Relaxed surfaces of FeGaTeO6 (P-31c)

Miller indices refer to the conventional cell with roughly a = 5.1 Å, c = 8.9 Å. A slab's termination, or an adsorbate's site, needn't be the most stable one. Unless it was free, the lattice is the bulk crystal's, which may come from another functional.

A (0001) slab (8 Fe, 8 Ga, 48 O and 8 Te atoms), relaxed in r2SCAN:
72
Lattice="5.004 0 0 0 8.6671 0 0 0 31.7847" pbc="T T F"
O 1.841 0.033 8.198
O 4.076 1.547 8.172
O 1.592 2.733 8.217
O 4.289 4.331 8.203
O 1.542 5.96 8.22
O 4.082 7.076 8.174
Fe 0.012 8.636 8.628
Ga 0.011 2.948 9.197
Te 0.001 5.691 9.201
Te 2.494 1.53 9.26
Ga 2.487 7.149 9.281
O 3.405 0.052 10.217
O 0.705 7.314 10.241
O 0.815 1.322 10.264
O 3.346 2.835 10.372
O 0.827 4.378 10.387
O 3.405 5.794 10.356
Fe 2.51 4.355 11.43
Fe 0.004 8.654 11.635
O 1.607 2.828 12.627
O 4.224 4.303 12.649
O 1.659 5.875 12.626
O 1.744 8.637 12.637
O 4.165 1.493 12.657
O 4.112 7.196 12.658
Ga 2.499 1.454 13.714
Te 0.007 2.894 13.685
Ga 0.003 5.768 13.686
Te 2.495 7.216 13.717
O 0.802 4.302 14.742
O 0.824 1.501 14.751
O 3.396 2.865 14.75
O 3.335 5.83 14.751
O 0.874 7.2 14.751
O 3.279 8.635 14.758
Fe 4.999 0.012 15.902
Fe 2.507 4.322 15.882
O 1.7 0.032 17.043
O 4.11 1.469 17.035
O 1.678 2.833 17.033
O 4.227 4.366 17.026
O 1.628 5.801 17.033
O 4.171 7.171 17.034
Te 2.495 1.439 18.099
Ga 0.003 2.879 18.071
Te 0.007 5.784 18.068
Ga 2.499 7.233 18.098
O 3.282 0.031 19.136
O 3.341 2.841 19.128
O 0.758 4.363 19.148
O 3.394 5.804 19.127
O 0.895 1.506 19.158
O 0.843 7.126 19.159
Fe 2.498 4.347 20.15
Fe 4.996 8.646 20.355
O 4.16 1.499 21.412
O 4.101 7.207 21.428
O 1.675 8.623 21.398
O 1.687 3.012 21.521
O 1.797 5.687 21.544
O 4.101 4.282 21.568
Te 0.008 2.803 22.525
Ga 0.015 5.852 22.503
Ga 2.491 1.386 22.588
Te 2.501 7.31 22.584
Fe 2.49 4.365 23.157
O 3.217 0.002 23.581
O 0.91 1.601 23.568
O 3.43 2.787 23.613
O 0.661 4.3 23.587
O 3.424 5.925 23.611
O 0.96 7.041 23.565

A (0001) slab (4 Fe, 4 Ga, 24 O and 4 Te atoms, net moment 0.7 μB), relaxed in r2SCAN with the first 18 atoms held:
36
Lattice="5.004 0 0 -2.502 4.3336 0 0 0 30.6455" pbc="T T F"
Fe 0 0 11.511
O -0.831 1.502 12.65
O 1.617 2.863 12.65
O -0.785 4.302 12.65
Ga 2.502 1.445 13.702
Te 0 2.889 13.702
O 0.831 1.502 14.753
O -1.617 2.863 14.753
O 0.785 4.302 14.753
Fe 0 0 15.892
O 1.717 0.031 17.032
O 4.119 1.471 17.032
O 1.671 2.831 17.032
Te 2.502 1.445 18.083
Ga 0 2.889 18.083
O 3.287 0.031 19.134
O 0.885 1.471 19.134
O 3.333 2.831 19.134
Fe 0 0 7.682
O 1.873 0.022 8.049
O 4.048 1.611 8.049
O 1.584 2.7 8.049
Te 2.502 1.445 9.218
Ga 0 2.889 9.252
O 3.318 0.032 10.199
O 0.87 1.445 10.199
O 3.318 2.858 10.199
Fe 0 0 20.336
O -0.8 1.47 21.41
O 1.629 2.906 21.41
O -0.829 4.291 21.41
Ga 2.502 1.445 22.505
Te 0 2.889 22.498
O 0.907 1.612 23.552
O -1.56 2.742 23.552
O 0.652 4.314 23.552

A (10-12) slab (8 Fe, 8 Ga, 48 O and 8 Te atoms), relaxed in r2SCAN:
72
Lattice="5.004 0 0 0 12.3247 0 0 0 25.971" pbc="T T F"
O 4.047 2.792 7.12
O 1.493 8.945 7.178
O 1.039 11.691 7.515
O 3.417 5.386 7.583
Ga 0.212 10.121 7.942
O 1.733 1.991 7.954
Te 2.669 3.72 7.97
O 4.114 7.949 7.995
O 0.93 4.399 8.331
Fe 2.407 0.031 8.438
O 3.434 10.456 8.387
Fe 4.897 6.248 8.508
Ga 0.077 2.516 8.698
Te 2.532 8.719 8.72
O 4.242 0.806 9.146
O 1.69 7.006 9.136
O 0.978 9.573 9.637
O 3.401 3.407 9.666
O 1.619 12.166 10.242
O 4.142 5.957 10.265
O 3.326 8.542 10.509
O 0.808 2.348 10.578
Te 4.992 0.63 10.91
Ga 2.477 6.81 10.936
O 4.166 11.219 11.134
O 1.588 5.028 11.183
Fe 0.006 9.347 11.367
Fe 2.489 3.185 11.47
O 3.387 1.345 11.683
O 0.816 7.481 11.71
Te 4.995 5.759 11.993
Ga 2.504 11.92 11.957
O 4.217 4.012 12.248
O 1.725 10.128 12.252
O 0.822 0.394 12.644
O 3.374 6.528 12.682
O 1.68 2.923 13.327
O 4.132 9.113 13.289
O 0.777 5.513 13.719
O 3.289 11.63 13.723
Ga 5.002 3.722 14.014
Te 2.511 9.882 13.978
O 4.119 1.971 14.288
O 1.685 8.161 14.261
Fe 0.013 0.131 14.501
Fe 2.496 6.295 14.604
O 3.34 4.422 14.837
O 0.914 10.613 14.788
Ga 0.025 8.832 15.035
Te 2.514 2.687 15.061
O 1.694 0.969 15.393
O 4.18 7.099 15.462
O 0.883 3.476 15.729
O 3.364 9.684 15.706
O 1.524 6.069 16.334
O 4.105 12.234 16.305
O 3.264 2.511 16.825
O 0.812 8.635 16.835
Ga 2.425 0.801 17.273
Te 4.974 6.922 17.251
Fe 0.095 3.286 17.533
Fe 2.609 9.394 17.462
O 4.072 5.186 17.584
O 1.572 11.242 17.64
O 0.769 1.326 18.017
Ga 2.29 5.52 18.029
O 3.392 7.692 17.976
Te 4.837 11.922 18.001
O 4.089 10.255 18.388
O 1.463 3.951 18.456
O 1.009 6.697 18.793
O 3.459 0.525 18.851

A (10-10) slab (6 Fe, 6 Ga, 36 O and 6 Te atoms), relaxed in r2SCAN:
54
Lattice="5.004 0 0 0 8.7623 0 0 0 28.7052" pbc="T T F"
O 4.034 1.274 7.177
O 0.97 3.108 7.177
Ga 2.502 2.19 7.43
O 1.563 0.998 8.584
Te 0 2.191 8.562
O 3.441 3.383 8.585
O 4.172 1.171 9.985
O 0.832 3.211 9.985
O 4.11 5.503 10.045
O 0.894 7.641 10.045
Fe 2.351 0.053 10.217
Fe 2.653 4.328 10.217
Te 0 6.572 11.317
O 1.611 5.487 11.424
O 3.393 7.656 11.424
Ga 0 2.191 11.469
O 1.645 1.163 11.615
O 3.359 3.218 11.615
O 4.18 5.546 12.796
Ga 2.502 6.572 12.817
O 0.824 7.598 12.796
O 4.112 1.141 12.911
O 0.892 3.24 12.911
Te 2.502 2.191 13.011
O 1.719 5.51 14.319
O 3.285 7.634 14.319
Fe 0 0 14.353
O 1.719 1.128 14.386
O 3.285 3.253 14.386
Fe 0 4.381 14.353
Te 2.502 6.572 15.694
O 4.112 5.522 15.795
O 0.892 7.621 15.795
O 4.18 1.165 15.909
Ga 2.502 2.191 15.888
O 0.824 3.216 15.909
O 1.645 5.544 17.09
O 3.359 7.599 17.09
Ga 0 6.572 17.236
O 1.611 1.106 17.281
O 3.393 3.275 17.281
Te 0 2.191 17.388
Fe 2.351 4.434 18.489
Fe 2.653 8.71 18.488
O 4.11 1.122 18.66
O 0.894 3.26 18.66
O 4.172 5.552 18.72
O 0.832 7.592 18.72
O 1.563 5.38 20.121
Te 0 6.572 20.143
O 3.441 7.764 20.121
Ga 2.502 6.572 21.275
O 4.034 5.655 21.528
O 0.97 7.489 21.529
